Relaxed structures: Cmcm VB(010) on Pm-3n V3Sb(100)

5 cells of VB(010) on 2 of V3Sb(100), with [201] along [011]; the film is strained by +4.8% and +2.2% in the plane and −0.9% along its normal. The learned potential PET-MAD placed the film on the substrate, for up to three pairs of terminations. DFT then relaxed up to 6 Å on each side of the interface, with the rest of the substrate held and the rest of the film rigid, and the same atoms of each slab alone.

The interface (30 B, 10 Sb and 60 V atoms), relaxed in r2SCAN+rVV10:
100
Lattice="4.8986 4.8986 0 -4.8986 4.8986 0 0 0 35.84" pbc="T T F"
Sb -2.455 7.338 6.645
Sb 2.443 7.338 6.645
V -3.718 4.887 7.04
V -1.191 4.89 7.043
V 1.181 4.887 7.04
V 3.708 4.89 7.043
V -0.004 2.45 7.995
V -0.004 7.348 7.995
V -2.452 3.661 9.228
V 2.446 3.661 9.228
V -2.452 6.132 9.234
V 2.447 6.132 9.234
Sb -0.002 4.897 9.374
Sb 4.897 4.897 9.374
V -0.001 2.447 10.501
V -0.001 7.346 10.501
Sb -2.449 2.449 11.732
Sb 2.449 2.449 11.732
V -3.674 4.899 11.732
V -1.225 4.899 11.732
V 1.225 4.899 11.732
V 3.674 4.899 11.732
V 0 2.487 12.979
V 0.002 7.299 12.98
Sb 0.005 9.79 14.047
V -2.452 3.734 14.098
V 2.462 6.049 14.089
V 2.458 3.638 14.239
V -2.449 6.146 14.216
Sb 0.005 4.893 14.372
V 0.069 2.36 15.422
V -0.042 7.426 15.426
V 3.601 4.784 16.332
V -3.563 4.996 16.321
Sb -2.433 2.438 16.435
Sb -2.431 7.338 17.147
V 1.429 5.165 17.544
V -1.396 4.606 17.553
V -0.313 1.489 17.727
V 0.355 8.297 17.729
V -2.426 2.442 19.237
V 0.513 3.426 19.224
V 3.426 4.399 19.226
V -3.38 5.379 19.227
V -0.468 6.353 19.224
B -1.438 4.398 19.883
B 1.483 5.381 19.88
B -0.473 1.456 19.953
B -2.426 7.339 20.014
B 0.52 8.323 19.953
B -0.957 2.937 20.895
B 1.976 3.909 20.905
B -4.875 4.89 20.901
B -1.929 5.87 20.906
B 1.003 6.841 20.895
V -2.91 3.909 21.548
V 0.024 4.89 21.547
V 2.957 5.869 21.547
V 0.997 1.951 21.573
V -0.95 7.828 21.573
V -0.954 2.933 23.21
V 1.984 3.912 23.215
V -4.874 4.89 23.211
V -1.936 5.868 23.215
V 1.003 6.846 23.21
B 1.004 1.951 23.868
B -2.915 3.91 23.868
B 0.024 4.89 23.868
B 2.963 5.869 23.868
B -0.956 7.829 23.868
B -2.425 2.44 24.876
B 0.514 3.42 24.876
B 3.453 4.4 24.876
B -3.405 5.379 24.876
B -0.466 6.359 24.876
V -0.465 1.461 25.514
V -1.445 4.4 25.514
V 1.494 5.38 25.514
V -2.425 7.339 25.514
V 0.514 8.319 25.514
V -2.426 2.442 27.175
V 0.513 3.422 27.175
V 3.453 4.402 27.175
V -3.405 5.381 27.175
V -0.466 6.361 27.175
B -0.466 1.462 27.815
B -1.446 4.401 27.815
B 1.494 5.381 27.815
B -2.425 7.34 27.815
B 0.514 8.32 27.815
B -0.958 2.932 28.844
B 1.981 3.911 28.844
B -4.877 4.891 28.844
B -1.938 5.871 28.844
B 1.001 6.851 28.844
V 1.003 1.952 29.345
V -2.916 3.912 29.345
V 0.023 4.891 29.345
V 2.963 5.871 29.345
V -0.956 7.83 29.345

The strained slab of Cmcm VB(010) alone (30 B and 30 V atoms), relaxed in r2SCAN+rVV10:
60
Lattice="4.8986 4.8986 0 -4.8986 4.8986 0 0 0 23.04" pbc="T T F"
V -2.417 2.45 6.512
V 0.522 3.429 6.512
V 3.461 4.409 6.512
V -3.397 5.389 6.512
V -0.458 6.369 6.512
B -0.458 1.47 7.042
B -1.438 4.409 7.042
B 1.502 5.389 7.042
B -2.417 7.348 7.042
B 0.522 8.328 7.042
B -0.948 2.94 8.074
B 1.991 3.92 8.074
B -4.867 4.9 8.074
B -1.928 5.879 8.074
B 1.012 6.859 8.074
V 1.011 1.961 8.686
V -2.908 3.92 8.686
V 0.032 4.9 8.686
V 2.971 5.88 8.686
V -0.948 7.839 8.686
V -0.948 2.94 10.374
V 1.992 3.92 10.374
V -4.867 4.9 10.374
V -1.927 5.88 10.374
V 1.012 6.859 10.374
B 1.012 1.961 11.018
B -2.907 3.92 11.018
B 0.032 4.9 11.018
B 2.971 5.88 11.018
B -0.948 7.839 11.018
B -2.417 2.45 12.026
B 0.522 3.43 12.026
B 3.461 4.41 12.026
B -3.397 5.389 12.026
B -0.458 6.369 12.026
V -0.457 1.471 12.665
V -1.437 4.41 12.665
V 1.502 5.39 12.665
V -2.417 7.349 12.665
V 0.522 8.329 12.665
V -2.418 2.452 14.326
V 0.521 3.432 14.326
V 3.461 4.412 14.326
V -3.397 5.391 14.326
V -0.458 6.371 14.326
B -0.458 1.472 14.965
B -1.438 4.411 14.965
B 1.502 5.391 14.965
B -2.417 7.351 14.965
B 0.522 8.33 14.965
B -0.95 2.942 15.995
B 1.989 3.922 15.995
B -4.869 4.901 15.995
B -1.93 5.881 15.995
B 1.009 6.861 15.995
V 1.011 1.962 16.495
V -2.908 3.922 16.495
V 0.031 4.902 16.495
V 2.971 5.881 16.495
V -0.948 7.841 16.495

The interface (30 B, 10 Sb and 60 V atoms), relaxed in r2SCAN+rVV10:
100
Lattice="4.8986 4.8986 0 -4.8986 4.8986 0 0 0 35.84" pbc="T T F"
Sb -2.455 7.338 6.574
Sb 2.443 7.338 6.574
V -3.718 4.887 6.969
V -1.191 4.89 6.972
V 1.181 4.887 6.969
V 3.708 4.89 6.972
V -0.004 2.45 7.923
V -0.004 7.348 7.923
V -2.452 3.661 9.157
V 2.446 3.661 9.157
V -2.452 6.132 9.163
V 2.447 6.132 9.163
Sb -0.002 4.897 9.303
Sb 4.897 4.897 9.303
V -0.001 2.447 10.429
V -0.001 7.346 10.429
Sb -2.449 2.449 11.661
Sb 2.449 2.449 11.661
V -3.674 4.899 11.661
V -1.225 4.899 11.661
V 1.225 4.899 11.661
V 3.674 4.899 11.661
V 0 2.448 12.885
V 0 7.347 12.889
V 2.448 3.699 14.05
V 2.451 6.096 14.049
V -2.448 3.694 14.06
V -2.45 6.101 14.059
Sb -0.002 4.903 14.183
Sb 0.003 9.791 14.183
V 0.001 2.448 15.223
V 0.001 7.347 15.25
Sb 2.439 2.48 16.473
Sb 2.462 7.313 16.473
V -3.715 4.761 17.098
V 1.13 4.808 17.074
V -1.181 5.033 17.098
V 3.77 4.984 17.073
V 0.001 2.447 17.451
V 0.001 7.345 17.487
B 0.447 0.905 18.892
B -0.445 3.989 18.892
B 2.45 4.896 18.904
B -1.412 6.744 18.961
B 1.414 7.948 18.961
V -1.503 1.967 19.396
V 1.505 2.927 19.396
V -2.448 4.896 19.508
V 0.522 5.888 19.472
V -0.52 8.803 19.472
V 0.491 0.988 21.11
V -0.489 3.906 21.11
V 2.45 4.896 21.122
V -1.479 6.845 21.128
V 1.481 7.846 21.128
B -1.464 1.959 21.751
B 1.466 2.935 21.752
B -2.448 4.896 21.781
B 0.494 5.879 21.768
B -0.492 8.812 21.768
B -1.955 3.423 22.788
B 0.982 4.406 22.775
B 3.918 5.386 22.775
B -2.942 6.369 22.788
B 0.001 7.345 22.784
V 0.001 2.447 23.431
V 2.937 3.425 23.436
V -3.923 4.413 23.43
V -0.974 5.379 23.43
V 1.963 6.367 23.436
V -1.958 3.427 25.083
V 0.981 4.407 25.083
V 3.92 5.386 25.083
V -2.938 6.366 25.083
V 0.001 7.346 25.083
B 0.001 2.447 25.729
B 2.94 3.427 25.729
B -3.918 4.406 25.729
B -0.979 5.386 25.729
B 1.96 6.366 25.729
B 0.49 0.978 26.773
B -0.49 3.917 26.773
B 2.449 4.897 26.773
B -1.47 6.856 26.773
B 1.47 7.836 26.773
V -1.469 1.959 27.359
V 1.47 2.939 27.359
V -2.449 4.898 27.359
V 0.49 5.878 27.359
V -0.49 8.817 27.359
V 0.491 0.979 29.138
V -0.489 3.918 29.138
V 2.45 4.898 29.138
V -1.469 6.857 29.138
V 1.47 7.837 29.138
B -1.471 1.961 29.445
B 1.468 2.941 29.445
B -2.451 4.9 29.445
B 0.489 5.88 29.445
B -0.491 8.819 29.445

The strained slab of Cmcm VB(010) alone (30 B and 30 V atoms), relaxed in r2SCAN+rVV10:
60
Lattice="4.8986 4.8986 0 -4.8986 4.8986 0 0 0 24" pbc="T T F"
B 0.493 0.976 6.754
B -0.487 3.915 6.754
B 2.453 4.894 6.754
B -1.466 6.854 6.754
B 1.473 7.833 6.754
V -1.467 1.956 7.145
V 1.472 2.935 7.145
V -2.446 4.895 7.145
V 0.493 5.875 7.145
V -0.487 8.814 7.145
V 0.492 0.975 8.889
V -0.488 3.915 8.889
V 2.451 4.894 8.889
V -1.468 6.854 8.889
V 1.471 7.833 8.889
B -1.468 1.955 9.479
B 1.472 2.935 9.479
B -2.447 4.894 9.479
B 0.492 5.874 9.479
B -0.488 8.813 9.479
B -1.958 3.425 10.534
B 0.982 4.405 10.534
B 3.921 5.385 10.534
B -2.937 6.364 10.534
B 0.002 7.344 10.534
V 0.002 2.446 11.172
V 2.941 3.425 11.172
V -3.917 4.405 11.172
V -0.978 5.385 11.172
V 1.961 6.364 11.172
V -1.957 3.425 12.824
V 0.982 4.405 12.824
V 3.921 5.385 12.824
V -2.937 6.364 12.824
V 0.002 7.344 12.824
B 0.002 2.445 13.47
B 2.941 3.425 13.47
B -3.917 4.405 13.47
B -0.978 5.385 13.47
B 1.961 6.364 13.47
B 0.491 0.977 14.514
B -0.489 3.916 14.514
B 2.45 4.896 14.514
B -1.469 6.855 14.514
B 1.47 7.835 14.514
V -1.468 1.957 15.1
V 1.471 2.937 15.1
V -2.448 4.896 15.1
V 0.491 5.876 15.1
V -0.489 8.815 15.1
V 0.492 0.977 16.879
V -0.488 3.917 16.879
V 2.451 4.896 16.879
V -1.468 6.856 16.879
V 1.471 7.835 16.879
B -1.47 1.96 17.185
B 1.469 2.939 17.185
B -2.45 4.899 17.185
B 0.489 5.879 17.185
B -0.49 8.818 17.185

The interface (30 B, 10 Sb and 60 V atoms), relaxed in r2SCAN+rVV10:
100
Lattice="4.8986 4.8986 0 -4.8986 4.8986 0 0 0 36" pbc="T T F"
V -0.029 2.449 6.544
V -0.029 7.348 6.544
Sb -0.001 4.898 7.468
Sb 4.898 4.898 7.468
V -2.452 3.545 7.623
V 2.447 3.545 7.623
V -2.451 6.248 7.632
V 2.448 6.248 7.632
V 0.002 2.45 8.744
V 0.002 7.349 8.744
V -3.678 4.899 10.007
V -1.215 4.9 10.006
V 1.221 4.899 10.007
V 3.683 4.9 10.006
Sb -2.446 2.45 10.078
Sb -2.446 7.349 10.078
V 0.003 2.45 11.268
V 0.003 7.348 11.268
Sb 0 0 12.468
V -2.449 3.674 12.468
V 2.449 3.674 12.468
Sb 0 4.899 12.468
V -2.449 6.123 12.468
V 2.449 6.123 12.468
V -0.038 2.456 13.721
V 0.036 7.355 13.722
Sb 2.444 2.452 14.807
V -3.584 4.91 14.78
V 3.579 4.901 14.779
V -1.207 4.912 14.976
V 1.207 4.917 14.952
Sb -2.453 2.463 15.072
V 0.052 2.583 16.243
V -0.092 7.272 16.23
Sb -0.002 0.002 16.988
V 2.539 3.669 17.133
V -2.605 6.232 17.201
V -2.526 3.816 17.611
Sb 0.05 4.964 17.553
V 2.627 6.136 17.657
V -0.881 3.032 19.375
V 2.026 4.048 19.445
V -1.819 6.02 19.432
V 1.062 6.991 19.387
V 0.106 0.129 19.473
B -2.826 4.031 20.008
B 3.017 6.009 20.01
B 1.095 2.065 20.109
B -0.895 7.982 20.123
B 0.096 5.017 20.18
B -2.356 2.572 21.028
B 0.574 3.53 21.076
B 3.516 4.537 21.06
B -3.313 5.507 21.056
B -0.385 6.508 21.084
V -0.4 1.587 21.703
V 2.543 2.572 21.726
V -1.376 4.526 21.711
V 1.568 5.511 21.715
V 0.599 8.453 21.711
V -2.352 2.576 23.364
V 0.589 3.555 23.376
V 3.527 4.539 23.37
V -3.335 5.51 23.37
V -0.395 6.494 23.375
B -0.393 1.595 24.024
B 2.546 2.574 24.024
B -1.373 4.534 24.024
B 1.566 5.513 24.024
B 0.586 8.453 24.024
B 0.097 0.125 25.033
B -0.883 3.064 25.033
B 2.056 4.043 25.033
B -1.863 6.003 25.033
B 1.077 6.983 25.033
V 1.077 2.084 25.671
V -2.842 4.044 25.671
V 0.097 5.023 25.671
V 3.037 6.003 25.671
V -0.882 7.963 25.671
V 0.096 0.127 27.332
V -0.883 3.066 27.332
V 2.056 4.045 27.332
V -1.863 6.005 27.332
V 1.076 6.985 27.332
B 1.077 2.086 27.972
B -2.842 4.045 27.972
B 0.097 5.025 27.972
B 3.036 6.005 27.972
B -0.883 7.964 27.972
B -2.355 2.576 29.001
B 0.584 3.555 29.001
B 3.523 4.535 29.001
B -3.335 5.515 29.001
B -0.396 6.495 29.001
V -0.394 1.596 29.502
V 2.545 2.576 29.502
V -1.373 4.535 29.502
V 1.566 5.515 29.502
V 0.586 8.454 29.502
